Relaxed structures from a DFT study of interstitial C near the interface of SiO2 on the polar faces of 4H-SiC

They can include metastable forms and reference structures, such as a clean host or a free molecule. Learned potentials proposed many of the starting structures, and made any amorphous part.

A periodic cell (C92H8O63Si120, charge +3, net moment 1 μB), relaxed in r2SCAN:
283
Lattice="11.0972 0 0 -0.4268 11.089 0 -0.8096 0.6209 25.9901" pbc="T T T"
C 3.98 4.683 0.411
C 3.127 7.681 0.535
C 4.899 1.705 0.625
C 0.865 5.325 0.586
C 6.121 6.961 0.616
C 10.812 0.16 0.748
C 7.907 1.122 0.739
C 1.847 2.428 0.74
C 8.239 9.073 0.681
C 5.278 9.955 0.653
C 2.286 10.609 0.715
C 9.938 3.105 0.766
C 9.12 6.11 0.786
C 0.143 8.33 0.765
C 6.928 3.991 0.895
Si 2.61 5.883 0.945
Si 4.854 8.245 1.124
Si 3.592 2.944 1.196
Si 5.601 5.269 1.151
Si 7.005 10.389 1.224
Si 1.425 0.7 1.349
Si 0.548 3.618 1.332
Si 7.818 7.368 1.32
Si 1.856 8.869 1.28
Si 9.95 9.543 1.348
Si 3.993 11.115 1.317
Si 6.535 2.231 1.378
Si 8.687 4.375 1.406
Si -0.279 6.622 1.376
Si 9.596 1.413 1.475
C 2.556 5.844 2.886
C 4.864 8.243 3.01
Si 4.196 6.566 3.061
C 1.456 0.694 3.238
C 3.624 2.949 3.151
C 0.595 3.627 3.229
C -0.268 6.588 3.248
C 7.834 7.322 3.221
C 1.883 8.832 3.185
C 9.98 9.54 3.237
C 7.016 10.338 3.164
C 4.019 11.084 3.212
C 9.584 1.409 3.318
C 6.578 2.182 3.264
C 8.715 4.373 3.281
C 5.653 5.203 3.613
Si 3.167 1.204 3.843
Si 2.314 4.143 3.773
Si 1.439 7.106 3.79
Si 6.578 8.597 3.796
Si 3.574 9.363 3.812
Si 6.16 0.438 3.861
Si 0.197 1.909 3.905
Si 8.297 2.64 3.911
Si 5.289 3.323 3.948
Si 10.441 4.858 3.886
Si 9.563 7.827 3.87
Si 0.602 10.049 3.858
Si 8.716 10.769 3.883
Si 7.512 5.621 3.955
C 4.843 5.947 4.538
C 2.379 4.125 5.706
C 1.543 7.053 5.699
C 6.602 8.537 5.712
C 3.637 9.265 5.719
C 6.189 0.39 5.754
C 3.202 1.16 5.751
C 0.221 1.891 5.784
C 8.32 2.617 5.79
C 5.35 3.328 5.822
C 10.478 4.838 5.766
C 7.511 5.569 5.82
C 9.608 7.797 5.758
C 0.641 10.019 5.756
C 8.739 10.743 5.77
C 4.625 6.194 5.895
Si 1.499 0.656 6.401
Si 9.605 1.379 6.397
Si 6.627 2.086 6.42
Si 3.63 2.869 6.415
Si 0.668 3.615 6.38
Si 8.789 4.329 6.414
Si 2.767 5.816 6.403
Si -0.187 6.564 6.366
Si 7.9 7.319 6.391
Si 4.925 8.077 6.397
Si 1.929 8.785 6.37
Si 10.032 9.523 6.396
Si 7.038 10.257 6.397
Si 4.06 11.006 6.388
Si 5.867 4.994 6.543
C -0.173 6.563 8.243
C 1.509 0.65 8.291
C 9.611 1.367 8.271
C 6.622 2.089 8.295
C 3.642 2.862 8.306
C 0.683 3.608 8.263
C 8.778 4.326 8.284
C 2.806 5.819 8.285
C 7.897 7.314 8.258
C 4.921 8.028 8.273
C 1.94 8.773 8.265
C 10.042 9.516 8.282
C 7.046 10.25 8.29
C 4.064 10.992 8.285
C 5.8 5.053 8.363
Si 9.204 6.091 8.849
Si 7.915 0.881 8.945
Si 1.941 2.375 8.946
Si 10.083 3.078 8.879
Si 7.058 3.8 8.915
Si 1.087 5.323 8.926
Si 6.212 6.804 8.935
Si 3.218 7.547 8.932
Si 0.232 8.282 8.908
Si 8.334 9.025 8.925
Si 5.343 9.761 8.937
Si 2.361 10.499 8.921
Si -0.628 11.242 8.923
Si 4.917 1.62 8.964
Si 4.073 4.572 8.963
C 10.093 3.067 10.741
C 7.03 3.808 10.748
C 9.197 6.097 10.695
C 1.941 2.387 10.847
C 1.088 5.322 10.832
C 6.201 6.809 10.818
C 3.226 7.546 10.832
C 0.227 8.274 10.798
C 8.33 9.022 10.815
C 5.341 9.758 10.837
C 2.358 10.5 10.807
C -0.634 11.251 10.812
C 7.915 0.892 10.851
C 4.914 1.625 10.889
C 4.071 4.585 10.856
Si 8.768 4.338 11.145
Si 1.502 0.654 11.434
Si 5.806 5.069 11.433
Si -0.225 6.543 11.428
Si 7.915 7.281 11.426
Si 1.925 8.78 11.443
Si 10.044 9.522 11.425
Si 9.62 1.4 11.493
Si 6.641 2.13 11.502
Si 3.633 2.878 11.538
Si 0.639 3.602 11.492
Si 2.796 5.826 11.488
Si 4.931 8.04 11.499
Si 7.051 10.254 11.474
Si 4.049 10.974 11.505
C 8.795 4.302 12.866
C 1.513 0.652 13.284
C 5.859 5.05 13.304
C -0.248 6.51 13.326
C 7.941 7.24 13.314
C 1.911 8.772 13.31
C 10.052 9.532 13.288
C 6.656 2.144 13.426
C 0.605 3.602 13.429
C 2.82 5.837 13.383
C 4.954 8.029 13.43
C 7.053 10.25 13.354
C 4.05 10.95 13.416
C 9.622 1.423 13.457
C 3.62 2.895 13.488
Si 8.389 2.855 13.937
Si 10.235 4.775 13.905
Si 7.673 5.415 13.851
Si 1.454 7.055 13.936
Si 9.63 7.796 13.894
Si 0.648 10.025 13.922
Si 6.192 0.396 14.01
Si 3.195 1.123 13.998
Si 0.262 1.853 14.032
Si 5.38 3.388 14.015
Si 4.586 6.276 13.967
Si 6.692 8.503 14.007
Si 8.759 10.752 13.971
Si 2.278 4.176 14.081
Si 3.582 9.192 14.073
C 8.752 4.392 15.192
H 1.288 7.133 15.379
O 9.57 7.931 15.517
O 6.05 0.382 15.613
O 2.991 0.999 15.62
O 5.538 3.606 15.635
O 4.82 6.138 15.586
O 7.021 8.538 15.628
O 0.698 10.198 15.559
O 8.763 10.498 15.593
O 0.472 1.647 15.679
O 2.004 4.467 15.678
O 3.34 8.911 15.674
Si 8.515 8.991 16.18
Si 1.564 0.527 16.263
H 8.725 4.437 16.278
Si 5.199 4.892 16.573
Si 2.401 5.11 17.13
O 2.45 6.725 17.114
Si 3.09 8.221 17.149
Si 6.235 0.718 17.178
H 10.445 1.765 17.155
O 7.465 1.759 17.282
O 3.881 4.54 17.433
O 6.283 5.265 17.696
O 8.771 8.95 17.742
O 4.903 1.43 17.777
O 4.558 8.153 17.8
O 6.102 10.378 17.892
O 1.248 11.494 17.856
O 10.016 1.496 17.976
O 2.096 9.09 18.081
O 1.483 4.537 18.326
Si 8.604 2.143 18.369
O 8.73 3.765 18.479
O 8.956 6.461 18.686
Si 5.59 9.039 18.661
Si 8.398 7.958 18.964
Si 1.478 10.303 18.965
O 6.787 8.037 19.069
Si 4.566 2.191 19.176
O 3.003 2.581 19.294
Si 5.899 5.014 19.298
O 5.5 3.459 19.442
Si 8.717 5.054 19.465
O 0.047 10.007 19.638
Si 1.875 3.666 19.653
O 8.119 1.466 19.758
H 4.85 5.909 19.776
O 4.846 9.524 19.996
O 0.537 2.942 20.207
O 7.258 5.199 20.156
O 2.492 10.632 20.203
O 4.959 1.133 20.326
O 9.059 8.545 20.303
O 9.828 4.839 20.611
Si 4.048 10.73 20.686
Si 10.071 9.697 20.803
O 2.401 4.658 20.858
Si 8.641 1.168 21.249
Si -0.52 3.567 21.277
O 9.208 10.977 21.28
O 9.508 2.458 21.725
O 0.974 6.699 21.726
Si 1.594 5.254 22.128
O -0.243 9.073 22.084
O 7.329 0.944 22.195
O 4.515 10.627 22.242
O 0.383 4.208 22.492
Si 0.122 7.651 22.715
Si 5.603 11.537 23.034
O 9.859 6.85 23.152
O 2.498 5.541 23.455
O 5.178 1.575 23.795
O 1.081 7.9 24.023
O 8.665 4.508 24.059
O 4.148 3.745 24.189
O 3.89 8.239 24.2
O 6.653 8.31 24.21
O 9.638 2.082 24.322
O 5.061 6.043 24.269
O 2.301 10.165 24.252
O 8.708 10.402 24.328
O 6.164 10.728 24.316
O -0.044 11.361 24.299
O 2.6 1.656 24.359
Si 9.45 5.914 24.39
Si 3.66 5.211 24.506
Si 4.069 2.249 24.71
Si 5.291 7.584 24.713
Si 2.378 8.611 24.66
Si 7.303 9.717 24.801
Si 1.459 11.388 24.849
Si 10.011 0.601 24.862
Si 8.68 3.188 25.018
O -0.244 5.624 25.194
O 7.3 2.268 25.341
O 8.454 6.803 25.33
H 0.975 3.054 25.632
H 4.466 10.685 25.558
H -0.693 8.907 25.659
H 6.119 4.62 25.782

A periodic cell (C92H8O63Si120, charge +3, net moment 1 μB), relaxed in r2SCAN:
283
Lattice="11.0972 0 0 -0.4268 11.089 0 -0.8096 0.6209 25.9901" pbc="T T T"
C 4.063 4.633 0.477
C 4.932 1.639 0.626
C 3.176 7.625 0.591
C 10.854 0.111 0.742
C 7.966 1.043 0.712
C 1.887 2.384 0.74
C 0.965 5.294 0.689
C 6.176 6.857 0.656
C 8.283 9.026 0.677
C 5.311 9.829 0.737
C 2.32 10.562 0.728
C 10.013 3.048 0.766
C 7.036 3.885 0.754
C 9.193 6.058 0.785
C 0.183 8.286 0.775
Si 2.753 5.854 1.116
Si 3.627 2.9 1.202
Si 5.742 5.13 1.242
Si 4.896 8.091 1.241
Si 7.041 10.326 1.228
Si 1.46 0.661 1.348
Si 6.592 2.174 1.321
Si 7.861 7.329 1.321
Si 1.894 8.822 1.291
Si 9.984 9.503 1.349
Si 4.035 11.048 1.314
Si 0.599 3.575 1.358
Si 8.74 4.311 1.364
Si -0.218 6.594 1.422
Si 9.637 1.364 1.47
C 2.744 5.826 3.091
C 4.928 8.084 3.136
C 1.47 0.671 3.243
C 6.592 2.154 3.223
C 3.621 2.891 3.151
C 0.617 3.61 3.247
C 8.734 4.359 3.247
C 5.734 5.114 3.168
C 7.889 7.319 3.215
C 1.891 8.814 3.196
C 10.002 9.522 3.243
C 7.043 10.318 3.17
C 4.042 11.032 3.215
C 9.604 1.391 3.314
C -0.204 6.573 3.277
Si 4.435 6.351 3.682
Si 3.602 9.289 3.729
Si 6.176 0.429 3.828
Si 3.186 1.168 3.827
Si 5.305 3.392 3.814
Si 2.337 4.113 3.789
Si 7.441 5.599 3.824
Si 1.532 7.081 3.845
Si 6.62 8.582 3.792
Si 0.615 10.034 3.847
Si 0.211 1.897 3.9
Si 8.299 2.634 3.869
Si 10.445 4.848 3.871
Si 9.596 7.804 3.868
Si 8.734 10.758 3.875
C 3.599 7.667 5.178
C 6.169 0.409 5.737
C 3.197 1.128 5.748
C 5.295 3.419 5.732
C 2.337 4.101 5.719
C 7.427 5.615 5.731
C 4.392 6.487 5.7
C 6.639 8.588 5.721
C 3.627 9.115 5.711
C 0.205 1.892 5.784
C 8.287 2.628 5.758
C 10.422 4.838 5.761
C 1.425 7.042 5.762
C 9.584 7.809 5.762
C 0.618 10.031 5.757
C 8.736 10.765 5.767
Si 1.478 0.665 6.406
Si 9.582 1.402 6.385
Si 6.583 2.152 6.378
Si 3.612 2.878 6.391
Si 0.617 3.616 6.383
Si 8.714 4.351 6.372
Si 5.768 5.109 6.39
Si 2.652 5.788 6.425
Si -0.274 6.555 6.391
Si 7.892 7.329 6.37
Si 1.796 8.768 6.425
Si 10.002 9.533 6.401
Si 7.048 10.307 6.402
Si 4.073 11.053 6.418
Si 5.082 8.128 6.532
C 8.72 4.359 8.249
C 5.714 5.125 8.248
C 7.861 7.335 8.244
C 1.477 0.668 8.291
C 9.575 1.395 8.259
C 6.573 2.127 8.257
C 3.609 2.881 8.284
C 0.638 3.628 8.261
C 2.757 5.839 8.288
C -0.227 6.576 8.261
C 4.9 8.069 8.332
C 1.906 8.794 8.284
C 10.01 9.537 8.283
C 7.017 10.285 8.291
C 4.034 11.003 8.287
Si 7.878 0.925 8.932
Si 1.903 2.399 8.939
Si 10.031 3.107 8.866
Si 6.991 3.853 8.851
Si 4.028 4.598 8.939
Si 1.034 5.34 8.937
Si 9.155 6.11 8.852
Si 6.187 6.822 8.939
Si 3.177 7.562 8.947
Si 0.18 8.296 8.925
Si 8.3 9.05 8.925
Si 2.322 10.526 8.934
Si -0.667 11.269 8.923
Si 4.88 1.655 8.955
Si 5.326 9.806 8.972
C 10.047 3.097 10.727
C 6.976 3.85 10.696
C 9.155 6.121 10.694
C 7.875 0.926 10.837
C 1.903 2.411 10.838
C 4.034 4.61 10.834
C 1.048 5.344 10.834
C 6.166 6.829 10.812
C 3.19 7.568 10.835
C 0.19 8.296 10.804
C 8.293 9.046 10.812
C 2.325 10.523 10.811
C -0.672 11.277 10.809
C 4.875 1.649 10.875
C 5.31 9.789 10.851
Si 8.72 4.361 11.128
Si 1.466 0.678 11.433
Si 5.765 5.092 11.422
Si -0.264 6.563 11.429
Si 7.881 7.304 11.427
Si 1.89 8.803 11.448
Si 10.009 9.548 11.426
Si 9.582 1.429 11.484
Si 6.6 2.164 11.478
Si 3.594 2.902 11.527
Si 0.598 3.623 11.486
Si 2.759 5.844 11.486
Si 4.898 8.063 11.5
Si 7.022 10.285 11.475
Si 4.015 11.001 11.511
C 8.743 4.326 12.85
C 1.477 0.677 13.28
C 5.818 5.075 13.29
C -0.287 6.532 13.323
C 7.903 7.266 13.311
C 1.876 8.795 13.312
C 10.016 9.557 13.287
C 9.584 1.449 13.45
C 6.617 2.174 13.402
C 0.565 3.625 13.424
C 2.784 5.858 13.38
C 4.92 8.053 13.426
C 7.021 10.278 13.351
C 4.016 10.977 13.418
C 3.582 2.92 13.477
Si 7.632 5.438 13.838
Si 8.349 2.877 13.921
Si 10.192 4.793 13.888
Si 1.417 7.075 13.933
Si 9.594 7.818 13.89
Si 0.614 10.05 13.921
Si 6.163 0.427 14.002
Si 3.16 1.148 13.994
Si 0.225 1.875 14.028
Si 5.344 3.412 14.001
Si 4.552 6.299 13.962
Si 6.66 8.529 14.004
Si 8.727 10.778 13.97
Si 2.241 4.198 14.079
Si 3.55 9.216 14.071
C 8.711 4.41 15.177
H 1.255 7.148 15.378
O 9.536 7.953 15.512
O 6.042 0.427 15.605
O 2.958 1.027 15.616
O 5.514 3.627 15.62
O 4.8 6.159 15.577
O 6.99 8.566 15.624
O 0.668 10.221 15.556
O 8.734 10.521 15.591
O 0.439 1.669 15.673
O 1.974 4.487 15.679
O 3.317 8.931 15.67
Si 8.486 9.014 16.18
Si 1.533 0.551 16.262
H 8.688 4.453 16.263
Si 5.181 4.911 16.564
Si 2.383 5.129 17.132
O 2.433 6.744 17.107
Si 3.075 8.239 17.148
Si 6.224 0.74 17.177
H 10.426 1.804 17.154
O 7.455 1.777 17.304
O 3.864 4.557 17.421
O 6.269 5.282 17.684
O 8.754 8.968 17.739
O 4.888 1.447 17.771
O 4.545 8.169 17.793
O 6.088 10.391 17.875
O 1.226 11.512 17.853
O 10.011 1.524 17.979
O 2.086 9.111 18.08
O 1.481 4.564 18.344
Si 8.598 2.158 18.389
O 8.718 3.78 18.501
O 8.949 6.483 18.7
Si 5.577 9.056 18.654
Si 8.386 7.981 18.969
Si 1.469 10.324 18.965
O 6.775 8.055 19.065
Si 4.556 2.209 19.171
O 2.991 2.591 19.287
Si 5.887 5.035 19.289
O 5.489 3.479 19.431
Si 8.707 5.076 19.482
O 0.044 10.014 19.643
Si 1.876 3.682 19.667
O 8.131 1.463 19.776
H 4.834 5.93 19.759
O 4.837 9.548 19.987
O 0.528 2.971 20.218
O 7.241 5.224 20.155
O 2.488 10.661 20.197
O 4.96 1.156 20.321
O 9.04 8.579 20.307
O 9.815 4.866 20.631
Si 4.044 10.755 20.683
Si 10.078 9.703 20.816
O 2.428 4.644 20.882
Si 8.656 1.175 21.27
Si -0.523 3.597 21.294
O 9.242 10.997 21.309
O 9.502 2.484 21.736
O 1.049 6.709 21.737
O -0.227 9.055 22.079
O 7.347 0.928 22.217
Si 1.635 5.253 22.159
O 4.51 10.647 22.237
O 0.393 4.232 22.504
Si 0.191 7.654 22.726
Si 5.62 11.511 23.051
O 9.958 6.815 23.182
O 2.517 5.523 23.502
O 5.227 1.554 23.84
O 1.135 7.919 24.034
O 8.811 4.473 24.092
O 4.121 3.703 24.204
O 3.949 8.185 24.245
O 6.705 8.234 24.25
O 9.769 2.04 24.309
O 5.09 5.983 24.284
O 2.402 10.123 24.312
O 8.72 10.372 24.317
O 6.161 10.645 24.304
O 0.002 11.237 24.311
O 2.614 1.599 24.351
Si 9.585 5.884 24.429
Si 3.681 5.178 24.561
Si 4.075 2.206 24.716
Si 2.445 8.562 24.713
Si 5.338 7.509 24.764
Si 7.326 9.667 24.798
Si 1.503 11.324 24.862
Si 9.636 11.628 24.853
Si 8.794 3.126 25.017
O 7.442 2.144 25.315
O -0.107 5.674 25.271
O 8.57 6.78 25.35
H 0.994 3.019 25.634
H 6.259 4.488 25.648
H 4.478 10.481 25.634
H -0.657 8.851 25.67

A periodic cell (C92H8O63Si120, charge +3, net moment 1 μB), relaxed in r2SCAN:
283
Lattice="11.0972 0 0 -0.4268 11.089 0 -0.8096 0.6209 25.9901" pbc="T T T"
C 4.064 4.633 0.481
C 4.928 1.638 0.623
C 3.171 7.628 0.591
C 10.848 0.115 0.737
C 7.96 1.042 0.711
C 1.884 2.389 0.737
C 0.965 5.299 0.688
C 6.163 6.859 0.674
C 8.274 9.028 0.681
C 2.313 10.575 0.712
C 10.008 3.05 0.765
C 7.029 3.888 0.765
C 9.184 6.06 0.786
C 0.169 8.292 0.755
C 5.3 9.818 0.755
Si 2.758 5.852 1.114
Si 3.626 2.902 1.202
Si 1.883 8.835 1.248
Si 7.028 10.325 1.235
Si 1.452 0.668 1.34
Si 6.588 2.174 1.324
Si 5.735 5.132 1.272
Si 7.85 7.328 1.326
Si 4.883 8.082 1.284
Si 9.972 9.509 1.343
Si 4.027 11.05 1.313
Si 0.596 3.58 1.354
Si 8.735 4.312 1.368
Si -0.227 6.597 1.398
Si 9.63 1.366 1.469
C 3.619 2.894 3.148
C 2.755 5.824 3.09
C 1.868 8.847 3.148
C 1.46 0.681 3.239
C 6.592 2.146 3.223
C 0.616 3.614 3.245
C 5.724 5.115 3.185
C 7.882 7.317 3.22
C 4.894 8.07 3.185
C 9.989 9.529 3.24
C 7.029 10.312 3.172
C 4.026 11.037 3.214
C 9.598 1.39 3.313
C 8.74 4.36 3.251
C -0.214 6.584 3.267
Si 1.532 7.081 3.713
Si 3.604 9.292 3.728
Si 6.162 0.422 3.832
Si 3.175 1.179 3.822
Si 5.31 3.387 3.821
Si 2.339 4.116 3.787
Si 7.436 5.591 3.834
Si 4.435 6.353 3.812
Si 6.599 8.573 3.804
Si 0.595 10.05 3.835
Si 0.2 1.905 3.898
Si 8.296 2.633 3.87
Si 10.451 4.852 3.866
Si 9.583 7.814 3.859
Si 8.714 10.759 3.876
C 2.83 7.845 5.183
C 6.132 0.373 5.741
C 3.165 1.154 5.743
C 5.318 3.356 5.735
C 2.344 4.109 5.718
C 7.462 5.588 5.737
C 4.509 6.284 5.739
C 1.598 7.175 5.736
C 6.602 8.559 5.719
C 3.497 9.139 5.706
C 0.187 1.916 5.784
C 8.294 2.628 5.759
C 10.477 4.883 5.758
C 9.599 7.823 5.756
C 0.575 10.072 5.759
C 8.701 10.764 5.768
Si 1.455 0.708 6.41
Si 9.569 1.401 6.387
Si 6.582 2.12 6.377
Si 3.626 2.877 6.388
Si 0.639 3.634 6.386
Si 8.739 4.36 6.371
Si 5.779 5.059 6.376
Si 2.845 5.748 6.421
Si -0.257 6.599 6.401
Si 7.876 7.312 6.363
Si 4.97 7.988 6.4
Si 9.969 9.553 6.405
Si 7.007 10.271 6.399
Si 4.01 11.064 6.417
Si 1.755 8.944 6.551
C 8.738 4.355 8.247
C 7.866 7.33 8.237
C 1.472 0.677 8.297
C 9.574 1.393 8.261
C 6.581 2.116 8.259
C 3.614 2.88 8.285
C 0.645 3.632 8.263
C 5.738 5.098 8.253
C 2.76 5.841 8.285
C -0.2 6.592 8.253
C 4.886 8.061 8.267
C 1.893 8.809 8.347
C 10.004 9.54 8.287
C 7.01 10.276 8.287
C 4.022 11.004 8.287
Si 9.159 6.107 8.841
Si 7.875 0.914 8.932
Si 1.908 2.407 8.944
Si 10.039 3.105 8.867
Si 7.002 3.845 8.854
Si 4.048 4.594 8.939
Si 1.051 5.34 8.933
Si 6.176 6.817 8.907
Si 3.197 7.559 8.944
Si 8.29 9.046 8.921
Si 5.315 9.782 8.94
Si -0.672 11.273 8.929
Si 4.888 1.653 8.955
Si 0.166 8.306 8.951
Si 2.323 10.553 8.964
C 10.053 3.093 10.728
C 6.987 3.843 10.699
C 9.165 6.12 10.684
C 7.878 0.92 10.836
C 1.907 2.412 10.842
C 4.038 4.608 10.835
C 1.052 5.346 10.832
C 6.166 6.829 10.794
C 3.192 7.568 10.833
C 0.186 8.296 10.818
C 8.293 9.045 10.809
C 5.306 9.782 10.834
C 2.324 10.53 10.828
C -0.67 11.276 10.814
C 4.879 1.647 10.876
Si 8.726 4.358 11.126
Si 1.465 0.683 11.442
Si 5.772 5.091 11.412
Si -0.261 6.559 11.434
Si 7.88 7.301 11.414
Si 10.005 9.549 11.432
Si 9.582 1.427 11.486
Si 6.607 2.161 11.478
Si 3.599 2.901 11.528
Si 0.602 3.624 11.488
Si 2.763 5.843 11.485
Si 4.902 8.061 11.492
Si 1.892 8.802 11.453
Si 7.017 10.28 11.467
Si 4.022 10.999 11.511
C 8.752 4.326 12.849
C 1.478 0.677 13.287
C 5.823 5.074 13.283
C -0.284 6.53 13.325
C 7.905 7.263 13.302
C 1.878 8.794 13.315
C 10.016 9.557 13.29
C 7.021 10.275 13.346
C 6.621 2.171 13.402
C 0.569 3.624 13.427
C 2.787 5.857 13.379
C 4.923 8.051 13.421
C 4.021 10.975 13.418
C 9.586 1.448 13.452
C 3.586 2.918 13.479
Si 7.635 5.437 13.834
Si 8.352 2.877 13.921
Si 10.196 4.793 13.892
Si 1.42 7.073 13.935
Si 9.594 7.816 13.888
Si 0.616 10.049 13.924
Si 6.166 0.425 14.002
Si 3.163 1.147 13.996
Si 0.227 1.875 14.032
Si 5.348 3.411 13.998
Si 4.556 6.297 13.958
Si 6.661 8.527 13.999
Si 8.725 10.777 13.97
Si 2.245 4.197 14.081
Si 3.554 9.214 14.071
C 8.712 4.41 15.175
H 1.256 7.148 15.379
O 9.534 7.949 15.51
O 6.047 0.424 15.605
O 2.961 1.024 15.618
O 5.52 3.628 15.617
O 4.805 6.158 15.573
O 6.99 8.56 15.619
O 0.67 10.22 15.559
O 8.73 10.518 15.591
O 0.442 1.669 15.678
O 1.978 4.486 15.68
O 3.322 8.929 15.67
Si 8.483 9.01 16.178
Si 1.536 0.549 16.265
H 8.685 4.453 16.262
Si 5.186 4.911 16.562
Si 2.388 5.128 17.133
O 2.437 6.744 17.107
Si 3.079 8.238 17.148
Si 6.228 0.737 17.177
H 10.432 1.803 17.166
O 7.46 1.773 17.303
O 3.869 4.556 17.419
O 6.274 5.282 17.683
O 8.753 8.963 17.737
O 4.893 1.444 17.771
O 4.549 8.166 17.793
O 6.092 10.388 17.875
O 1.229 11.511 17.855
O 10.014 1.52 17.988
O 2.091 9.111 18.079
O 1.488 4.565 18.347
Si 8.599 2.155 18.393
O 8.719 3.778 18.503
O 8.953 6.48 18.699
Si 5.581 9.054 18.655
Si 8.389 7.978 18.969
Si 1.473 10.322 18.966
O 6.777 8.052 19.067
Si 4.561 2.208 19.171
O 2.997 2.591 19.287
Si 5.891 5.034 19.288
O 5.495 3.477 19.429
Si 8.71 5.074 19.483
O 0.048 10.011 19.642
Si 1.882 3.683 19.669
O 8.128 1.461 19.779
H 4.837 5.927 19.758
O 4.838 9.546 19.985
O 0.533 2.971 20.218
O 7.244 5.223 20.155
O 2.49 10.66 20.198
O 4.963 1.154 20.321
O 9.044 8.576 20.305
O 9.819 4.864 20.632
Si 4.047 10.753 20.683
Si 10.081 9.7 20.816
O 2.433 4.642 20.887
Si 8.657 1.172 21.271
Si -0.519 3.595 21.294
O 9.244 10.994 21.307
O 9.506 2.481 21.733
O 1.052 6.706 21.741
O -0.224 9.053 22.08
O 7.35 0.924 22.22
Si 1.639 5.25 22.164
O 4.513 10.644 22.237
O 0.395 4.229 22.506
Si 0.193 7.653 22.729
Si 5.619 11.51 23.052
O 9.959 6.815 23.183
O 2.519 5.52 23.508
O 5.225 1.557 23.833
O 1.136 7.92 24.036
O 8.808 4.474 24.09
O 4.13 3.707 24.207
O 3.949 8.191 24.247
O 2.613 1.608 24.338
O 9.761 2.042 24.305
O 5.091 5.989 24.295
O 6.699 8.235 24.264
O 2.396 10.127 24.308
O 8.713 10.373 24.319
O 6.153 10.648 24.311
O -0.004 11.244 24.301
Si 9.584 5.883 24.429
Si 3.685 5.181 24.568
Si 4.076 2.209 24.713
Si 2.446 8.566 24.714
Si 5.331 7.513 24.782
Si 7.318 9.67 24.805
Si 1.499 11.334 24.846
Si 9.63 11.631 24.848
Si 8.787 3.128 25.016
O 7.437 2.143 25.315
O -0.106 5.667 25.268
O 8.566 6.778 25.348
H 0.992 3.026 25.63
H 6.25 4.496 25.659
H -0.689 8.857 25.65
H 4.464 10.452 25.651
